Relaxed structures from a DFT study of RhP2 (P21/c)

They can include metastable forms and reference structures, such as a clean host or a free molecule. Learned potentials proposed many of the starting structures, and made any amorphous part.

A crystal (RhP2), relaxed in rev-vdW-DF2:
{"group": "P2_1/c", "cell": {"a": 5.778, "b": 5.827, "c": 5.875, "beta": 112.61}, "sites": [["P", "4e", 0.1601, 0.6211, 0.8674], ["P", "4e", 0.3343, 0.1233, 0.1875], ["Rh", "4e", 0.272, 0.0012, 0.79]]}
